Relaxed surfaces of LuUO4 (P4/mmm)

Miller indices refer to the conventional cell with roughly a = 3.7 Å, c = 5.3 Å. A slab's termination, or an adsorbate's site, needn't be the most stable one. Unless it was free, the lattice is the bulk crystal's, which may come from another functional.

A (101) slab (4 Lu, 16 O and 4 U atoms, net moment 4 μB), relaxed in r2SCAN:
24
Lattice="3.7434 0 0 0 6.4682 0 0 0 26.1463" pbc="T T F"
O 0 0.126 7.641
O 1.872 3.051 7.713
U 1.872 1.08 8.454
Lu 0 4.246 8.535
O 1.872 5.41 9.204
O 0 2.095 9.299
O 0 4.334 10.75
O 1.872 0.995 10.797
Lu 0 2.113 11.543
U 1.872 5.372 11.545
O 1.872 3.262 12.308
O 0 6.39 12.304
O 0 2.182 13.843
O 1.872 5.31 13.838
U 1.872 3.2 14.602
Lu 0 6.459 14.603
O 1.872 1.109 15.349
O 0 4.238 15.397
O 0 0.009 16.848
O 1.872 3.162 16.943
Lu 0 4.327 17.611
U 1.872 1.024 17.692
O 1.872 5.521 18.433
O 0 1.978 18.506

A (100) slab (6 Lu, 24 O and 6 U atoms, net moment 6 μB), relaxed in r2SCAN:
36
Lattice="3.7434 0 0 0 10.5497 0 0 0 26.6502" pbc="T T F"
O 1.872 3.92 7.893
O 1.872 6.629 7.893
Lu 0 5.275 8.14
O 0 1.471 9.227
O 0 9.078 9.227
U 1.872 2.64 9.532
U 1.872 7.91 9.532
O 0 3.963 9.833
O 0 6.587 9.833
Lu 0 0 11.099
O 1.872 1.332 11.163
O 1.872 9.217 11.163
O 1.872 3.931 11.681
Lu 0 5.275 11.727
O 1.872 6.619 11.681
O 0 1.362 13.04
O 0 9.188 13.04
U 1.872 2.637 13.325
U 1.872 7.912 13.325
O 0 3.913 13.61
O 0 6.636 13.61
Lu 0 0 14.923
O 1.872 1.344 14.969
O 1.872 9.206 14.969
O 1.872 3.942 15.487
O 1.872 6.607 15.487
Lu 0 5.275 15.551
O 0 1.312 16.817
O 0 9.238 16.817
U 1.872 2.635 17.119
U 1.872 7.915 17.119
O 0 3.803 17.423
O 0 6.746 17.423
Lu 0 0 18.51
O 1.872 1.355 18.757
O 1.872 9.195 18.757
